Relaxed surfaces of MgSn2Rh2 (P-3m1)

Miller indices refer to the conventional cell with roughly a = 4.4 Å, c = 5.4 Å. A slab's termination, or an adsorbate's site, needn't be the most stable one. Unless it was free, the lattice is the bulk crystal's, which may come from another functional.

A (0001) slab (3 Mg, 6 Rh and 6 Sn atoms), relaxed in r2SCAN:
15
Lattice="4.4633 0 0 -2.2316 3.8653 0 0 0 28.7065" pbc="T T F"
Sn 2.232 1.288 7.205
Rh 0 2.577 8.11
Mg 0 0 8.927
Rh 2.232 1.288 9.91
Sn 0 2.577 10.753
Sn 2.232 1.288 12.578
Rh 0 2.577 13.438
Mg 0 0 14.353
Rh 2.232 1.288 15.268
Sn 0 2.577 16.129
Sn 2.232 1.288 17.954
Rh 0 2.577 18.796
Mg 0 0 19.779
Rh 2.232 1.288 20.597
Sn 0 2.577 21.501

A (11-20) slab (6 Mg, 12 Rh and 12 Sn atoms), relaxed in r2SCAN:
30
Lattice="5.3818 0 0 0 7.7307 0 0 0 25.4982" pbc="T T F"
Sn 1.839 1.268 7.14
Mg 0 3.865 7.113
Sn 3.543 6.463 7.14
Rh 4.527 1.264 7.309
Rh 0.855 6.467 7.309
Mg 0 0 9.44
Rh 0.908 2.613 9.371
Sn 3.575 2.558 9.398
Rh 4.474 5.118 9.371
Sn 1.807 5.172 9.398
Sn 1.798 1.291 11.618
Rh 4.475 1.298 11.642
Mg 0 3.865 11.624
Rh 0.907 6.432 11.642
Sn 3.583 6.44 11.618
Mg 0 0 13.874
Rh 0.907 2.567 13.856
Sn 3.583 2.574 13.88
Sn 1.798 5.156 13.88
Rh 4.475 5.164 13.856
Sn 1.807 1.307 16.1
Rh 4.474 1.253 16.127
Mg 0 3.865 16.058
Sn 3.575 6.424 16.1
Rh 0.908 6.478 16.127
Rh 0.855 2.602 18.189
Rh 4.527 5.129 18.189
Mg 0 0 18.385
Sn 3.543 2.598 18.359
Sn 1.839 5.133 18.359

A (10-10) slab (8 Mg, 16 Rh and 16 Sn atoms), relaxed in r2SCAN:
40
Lattice="5.3818 0 0 0 8.9266 0 0 0 29.8013" pbc="T T F"
Mg 5.125 0 7.311
Sn 1.814 2.236 8.435
Sn 1.814 6.69 8.435
Rh 4.493 2.188 8.585
Rh 4.493 6.739 8.585
Rh 0.889 0 9.741
Rh 0.899 4.463 9.679
Sn 3.599 4.463 9.707
Sn 3.545 0 9.811
Mg 0.022 2.235 11.053
Mg 0.022 6.692 11.053
Sn 1.789 0 12.345
Rh 4.47 0 12.337
Sn 1.792 4.463 12.263
Rh 4.467 4.463 12.328
Rh 0.904 2.234 13.621
Sn 3.574 2.245 13.605
Rh 0.904 6.693 13.621
Sn 3.574 6.682 13.605
Mg 5.366 0 14.913
Mg 0.015 4.463 14.888
Sn 1.808 2.219 16.197
Rh 4.478 2.229 16.18
Sn 1.808 6.708 16.197
Rh 4.478 6.697 16.18
Rh 0.915 0 17.473
Sn 3.59 0 17.538
Rh 0.912 4.463 17.465
Sn 3.593 4.463 17.457
Mg 5.36 2.228 18.749
Mg 5.36 6.698 18.749
Sn 1.836 4.463 19.99
Sn 1.783 0 20.094
Rh 4.483 0 20.123
Rh 4.493 4.463 20.06
Rh 0.889 2.276 21.217
Rh 0.889 6.651 21.217
Sn 3.568 2.227 21.366
Sn 3.568 6.7 21.366
Mg 0.257 4.463 22.491

A (10-11) slab (5 Mg, 10 Rh and 10 Sn atoms), relaxed in r2SCAN:
25
Lattice="4.4633 0 0 2.2316 6.6261 0 0 0 28.9822" pbc="T T F"
Sn 2.232 0.623 7.285
Rh 2.232 5.846 7.822
Mg 4.463 4.252 8.027
Rh 2.232 2.839 8.792
Sn 4.463 1.415 9.277
Sn 2.232 5.068 10.316
Rh 4.463 3.624 10.817
Mg 2.232 2.124 11.37
Rh 4.463 0.631 11.867
Sn 4.463 5.784 12.395
Sn 4.463 2.834 13.443
Rh 2.232 1.348 13.976
Mg 2.232 6.488 14.491
Rh 4.463 5.001 15.006
Sn 2.232 3.515 15.539
Sn 2.232 0.565 16.587
Rh 2.232 5.718 17.115
Mg 4.463 4.225 17.613
Rh 2.232 2.725 18.165
Sn 4.463 1.281 18.666
Sn 2.232 4.934 19.705
Rh 4.463 3.51 20.19
Mg 2.232 2.097 20.955
Rh 4.463 0.503 21.16
Sn 4.463 5.726 21.697
